Relaxed structures: Im-3m K(110) on C2/c Bi2Se3O10(11-1)

8 cells of K(110) on 2 of Bi2Se3O10(11-1), with [1-13] along [1-10]; the film is strained by +1.3% and −1.0% in the plane and +0.3% along its normal. The learned potential PET-MAD placed the film on the substrate, for up to three pairs of terminations. DFT then relaxed up to 6 Å on each side of the interface, with the rest of the substrate held and the rest of the film rigid, and the same atoms of each slab alone.

The interface (Bi32K32O160Se48), relaxed in r2SCAN+rVV10:
272
Lattice="8.7064 0 0 3.217 18.3223 0 0 0 50.4" pbc="T T F"
O 8.089 7.768 7.661
O 5.345 16.929 7.661
O 3.881 4.089 8.198
O 9.843 13.251 8.198
Se 8.553 7.094 9.042
Se 5.808 16.255 9.042
O 8.322 0.458 9.352
Se 2.84 3.784 9.443
O 5.577 9.619 9.352
Se 8.801 12.945 9.443
Bi 6.091 4.336 9.495
Bi 3.346 13.497 9.495
O 2.741 2.093 9.561
O 8.703 11.254 9.561
O 8.206 3.213 9.797
O 7.091 6.415 9.795
O 5.461 12.374 9.797
O 4.346 15.576 9.795
O 6.015 1.93 9.88
O 3.27 11.091 9.88
Se 7.67 1.677 10.191
Se 4.926 10.838 10.191
O 2.639 7.894 10.285
O 8.518 8.398 10.298
O 8.601 17.055 10.285
O 5.773 17.559 10.298
O 4.119 4.078 10.697
O 10.081 13.239 10.697
Bi 3.929 0.832 10.934
Bi 9.891 9.993 10.934
Bi 6.52 8.181 11.624
Bi 3.775 17.342 11.624
O 6.345 4.632 11.671
O 3.601 13.793 11.671
O 7.892 1.358 11.793
Se 2.817 7.259 11.786
O 5.147 10.519 11.793
Se 8.779 16.42 11.786
O 2.124 5.792 12.079
O 4.416 6.98 12.129
O 8.086 14.953 12.079
O 10.378 16.141 12.129
O 2.116 0.539 12.439
Se 7.906 5 12.395
O 8.078 9.7 12.439
Se 5.161 14.161 12.395
O 2.364 3.084 12.572
O 8.326 12.245 12.572
O 7.737 6.65 12.76
O 2.159 8.422 12.781
O 4.992 15.812 12.76
O 8.121 17.583 12.781
Bi 4.127 4.426 12.932
Bi 10.088 13.588 12.932
O 5.008 2.275 13.059
O 2.264 11.436 13.059
Se 1.57 1.883 13.465
Se 7.531 11.044 13.465
O 7.562 4.235 13.86
O 6.046 8.645 13.941
O 4.818 13.396 13.86
O 3.302 17.806 13.941
Se 6.091 1.918 14.337
Se 3.346 11.079 14.337
O 2.592 1.496 14.763
O 8.554 10.657 14.763
O 5.66 6.185 14.913
Bi 9.435 8.562 14.856
O 2.916 15.346 14.913
Bi 6.69 17.723 14.856
O 2.883 4.436 15.008
O 8.845 13.597 15.008
O 5.301 0.667 15.182
O 2.557 9.829 15.182
O 5.596 3.21 15.433
O 9.239 5.816 15.373
Se 5.635 7.838 15.362
O 2.851 12.371 15.433
O 6.494 14.977 15.373
Se 11.596 16.999 15.362
O 2.742 7.121 15.615
O 8.704 16.282 15.615
O 8.577 2.677 15.803
O 5.832 11.838 15.803
Se 2.101 5.618 15.866
Se 8.063 14.779 15.866
Bi 7.114 4.806 15.989
Bi 4.369 13.967 15.989
O 7.219 7.909 16.138
O 4.475 17.07 16.138
O 9.538 8.992 17.084
O 6.793 18.153 17.084
Bi 3.682 2.933 17.233
Bi 9.643 12.094 17.233
Se 8.694 2.122 17.356
O 2.218 5.062 17.419
Se 5.949 11.283 17.356
O 8.18 14.223 17.419
O 8.053 0.618 17.607
O 5.309 9.779 17.607
O 1.557 1.923 17.849
O 5.199 4.529 17.789
O 7.518 11.084 17.849
O 2.455 13.69 17.789
Se 2.416 9.062 17.86
Se 8.378 18.223 17.86
O 5.494 7.072 18.04
O 11.456 16.233 18.04
O 7.912 3.303 18.214
O 5.167 12.464 18.214
O 5.135 1.555 18.309
O 2.391 10.716 18.309
Bi 7.323 8.338 18.366
Bi 4.578 17.5 18.366
O 8.203 6.244 18.459
O 5.458 15.405 18.459
Se 4.705 5.822 18.885
Se 10.667 14.983 18.885
O 1.954 8.22 19.266
O 7.915 17.381 19.266
O 3.295 3.468 19.382
O 9.257 12.63 19.382
Se 9.25 5.866 19.762
Se 6.505 15.027 19.762
O 5.752 5.444 20.189
O 3.007 14.606 20.189
O 2.858 0.972 20.338
Bi 6.632 3.35 20.281
O 8.819 10.134 20.338
Bi 3.888 12.511 20.281
O 6.043 8.385 20.434
O 3.298 17.546 20.434
O 8.461 4.616 20.608
O 5.716 13.777 20.608
O 6.436 0.604 20.798
Se 2.832 2.626 20.788
O 3.692 9.765 20.798
Se 8.794 11.787 20.788
O 8.755 7.159 20.859
O 6.011 16.32 20.859
O 8.646 1.909 21.041
O 5.901 11.07 21.041
O 3.03 6.626 21.229
O 8.992 15.787 21.229
Se 8.005 0.406 21.292
Se 5.261 9.567 21.292
Bi 1.567 8.755 21.415
Bi 7.528 17.916 21.415
O 4.417 2.696 21.564
O 10.379 11.857 21.564
O 6.735 3.78 22.509
O 3.991 12.941 22.509
Bi 6.841 6.882 22.658
Bi 4.096 16.043 22.658
Se 3.147 6.07 22.781
O 5.378 9.011 22.844
Se 9.109 15.231 22.781
O 11.339 18.172 22.844
O 2.506 4.567 23.032
O 8.468 13.728 23.032
O 8.359 8.478 23.214
O 5.614 17.639 23.214
Se 8.32 3.85 23.285
O 4.716 5.872 23.275
Se 5.575 13.011 23.285
O 10.678 15.033 23.275
O 2.692 1.86 23.465
O 8.653 11.021 23.465
O 2.365 7.252 23.639
O 8.327 16.413 23.639
O 8.294 5.503 23.735
O 5.55 14.665 23.735
Bi 4.52 3.126 23.792
Bi 10.482 12.287 23.792
O 5.401 1.031 23.884
O 2.656 10.193 23.884
Se 1.903 0.61 24.311
Se 7.864 9.771 24.311
O 7.778 3.006 24.686
O 5.254 12.196 24.712
O 3.777 16.61 24.844
O 6.482 7.374 24.857
Se 6.44 0.658 25.185
Se 3.758 9.9 25.161
O 2.938 0.233 25.58
O 8.884 9.422 25.627
Bi 7.045 16.388 25.626
O 5.868 4.882 25.765
Bi 9.923 7.446 25.808
O 8.96 12.348 25.793
O 0.899 4.408 25.888
O 3.074 8.565 25.978
O 9.07 15.077 25.995
O 8.849 17.755 26.017
O 3.181 11.206 26.143
O 3.306 14.266 26.065
O 5.955 1.996 26.235
O 3.238 3.149 26.179
Se 6.099 6.535 26.275
Se 3.279 15.905 26.309
Se 8.505 13.666 26.644
O 6.863 13.891 26.588
Bi 7.483 3.74 26.715
Se 2.259 4.306 26.836
O 2.939 5.803 26.757
O 7.641 6.223 26.955
Bi 4.861 12.459 27.019
O 5.693 10.38 27.124
O 4.856 16.172 27.148
O 8.47 1.186 27.735
Bi 4.234 1.42 27.757
O 7.317 16.599 27.887
O 10 8.03 27.97
O 9.016 13.457 28.188
O 1.728 3.916 28.335
Bi 10.034 10.932 28.305
Se 6.804 10.418 28.484
Se 2.863 8.001 28.802
O 3.022 12.444 28.758
Se 8.866 16.749 28.774
O 4.648 2.918 28.942
O 2.119 0.522 28.996
Se 0.447 0.689 29.125
O 3.021 9.673 29.075
O 6.252 11.938 29.06
O 5.589 0.077 29.177
Bi 5.431 16.372 29.226
Se 2.783 14.104 29.259
K 8.915 5.929 29.35
O 4.489 14.384 29.513
O 3.267 17.392 29.47
O 6.264 9.334 29.621
O 6.657 4.941 29.946
O 9.271 10.995 30.136
O 8.359 16.019 30.187
O 2.28 7.436 30.264
O 8.842 1.628 30.42
K 2.767 3.252 30.646
K 8.147 13.252 30.631
K 6.355 2.432 30.712
K 4.314 11.169 30.767
O 10.91 13.99 30.798
K 8.546 8.852 31.159
Se 6.103 5.623 31.392
K 10.513 16.499 31.686
O 4.91 4.51 32.031
K 3.168 6.567 32.407
Bi 8.34 5.428 33.115
K 0.512 2.025 34.489
K 5.399 3.906 34.537
K 6.555 8.198 35.082
K 2.557 10.787 35.242
K 7.688 17.653 35.218
K 7.174 12.973 35.323
K 3.27 15.431 35.482
K 1.485 6.273 35.922
K 7.08 0.51 38.996
K 3.129 2.8 38.996
K 7.884 5.09 38.996
K 3.933 7.381 38.996
K 8.688 9.671 38.996
K 4.737 11.961 38.996
K 9.493 14.251 38.996
K 5.542 16.542 38.996
K 0.752 1.653 42.752
K 5.508 3.944 42.752
K 1.557 6.234 42.752
K 6.312 8.524 42.752
K 2.361 10.815 42.752
K 7.116 13.105 42.752
K 3.165 15.395 42.752
K 7.92 17.685 42.752

The strained slab of Im-3m K(110) alone (K32), relaxed in r2SCAN+rVV10:
32
Lattice="8.7064 0 0 3.217 18.3223 0 0 0 25.6" pbc="T T F"
K 7.23 0.866 7.21
K 3.266 3.136 7.186
K 8.032 5.446 7.203
K 4.054 7.73 7.203
K 8.824 10.039 7.21
K 4.868 12.303 7.207
K 9.634 14.611 7.204
K 5.663 16.884 7.212
K 1.03 1.698 10.934
K 5.765 3.991 10.94
K 1.817 6.279 10.942
K 6.566 8.576 10.948
K 7.367 13.151 10.944
K 8.193 17.723 10.942
K 2.612 10.861 10.951
K 3.412 15.443 10.956
K 7.341 0.525 14.658
K 3.39 2.816 14.658
K 8.146 5.106 14.658
K 4.194 7.396 14.658
K 8.95 9.687 14.658
K 4.999 11.977 14.658
K 9.754 14.267 14.658
K 5.803 16.558 14.658
K 1.014 1.669 18.414
K 5.769 3.96 18.414
K 1.818 6.25 18.414
K 6.573 8.54 18.414
K 2.622 10.831 18.414
K 7.378 13.121 18.414
K 3.427 15.411 18.414
K 8.182 17.701 18.414
